Relaxed point defects in In2Si2O7 (C2/m)

Each is one defect in a periodic cell, named by the atoms that it adds and removes. Nearby atoms may have rearranged, and its site needn't be the most stable one. Unless it was free, the lattice is the bulk crystal's, which may come from another functional.

One O vacancy (In16O55Si16), relaxed in r2SCAN+rVV10:
87
Lattice="4.5495 0 9.1781 6.639 8.603 0.0164 -17.8276 0 -9.211" pbc="T T T"
Si -13.452 4.32 -7.311
Si -13.284 0.061 -6.533
Si -9.948 4.33 -6.485
O -15.995 0.136 -6.028
O -12.656 4.332 -5.897
O -6.953 7.3 -5.661
O -13.561 1.385 -5.629
O -10.251 2.978 -5.62
O -10.258 5.678 -5.623
In -8.923 7.009 -4.689
In -8.919 1.665 -4.615
In -12.232 2.665 -4.608
In -5.622 5.986 -4.599
O -10.901 1.364 -3.601
O -7.58 2.981 -3.605
O -7.623 5.668 -3.62
O -4.282 7.273 -3.582
O -8.495 0.01 -3.294
O -5.132 4.335 -3.301
Si -11.214 0.022 -2.728
Si -7.886 4.326 -2.722
O 0.537 8.505 -2.37
O -12.771 0.008 -2.323
O -9.428 4.233 -2.251
O -2.766 4.335 -2.261
Si -4.331 4.339 -1.887
Si -0.993 8.575 -1.905
O -10.397 0.04 -1.323
O -3.771 0.011 -1.302
O -7.052 4.342 -1.326
O -0.389 4.187 -1.227
O -7.846 1.357 -1.068
O -8.006 7.269 -1.053
O -1.356 1.362 -1.025
O -4.625 2.986 -1.015
O 1.989 5.624 -0.982
O -4.644 5.678 -1.001
O -1.33 7.276 -0.981
O -11.254 2.916 -0.942
In -9.752 1.708 -0.164
In -3.287 1.67 -0.01
In -6.558 2.697 -0.016
In -0.01 5.898 -0.006
In -6.647 6.014 -0.025
In -3.326 6.989 0.007
In 3.301 6.955 0.009
In 0.098 2.414 0.239
O -5.347 7.431 0.889
O -5.275 1.353 0.994
O -8.545 2.984 0.985
O -1.998 5.655 0.999
O 4.648 5.664 1.018
O 1.314 7.257 0.998
O -1.985 2.944 1.051
O -9.548 0.112 1.227
O 0.439 4.288 1.322
O -6.181 4.361 1.271
O 3.765 8.599 1.313
Si 0.906 0.144 1.822
Si -5.608 0.003 1.861
Si -2.282 4.31 1.884
O -7.18 0.034 2.228
O -3.838 4.333 2.303
O 2.813 4.26 2.302
O 6.081 8.426 2.455
Si 1.253 4.319 2.718
Si 4.505 8.562 2.756
O -1.484 4.328 3.301
O 1.812 8.598 3.303
O -2.388 1.326 3.599
O 0.928 2.971 3.581
O 0.954 5.658 3.596
O 4.176 7.219 3.628
In 2.277 1.702 4.585
In -1.055 2.663 4.593
In 5.59 5.975 4.637
In 2.266 6.927 4.644
O 0.286 1.363 5.593
O 3.617 2.973 5.598
O 6.977 7.267 5.58
O 3.649 5.651 5.69
O 2.706 0.025 5.848
O 6.053 4.284 5.924
Si 0.017 0 6.447
Si 3.356 4.278 6.548
Si 3.488 0.021 7.276
Si 6.83 4.263 7.349
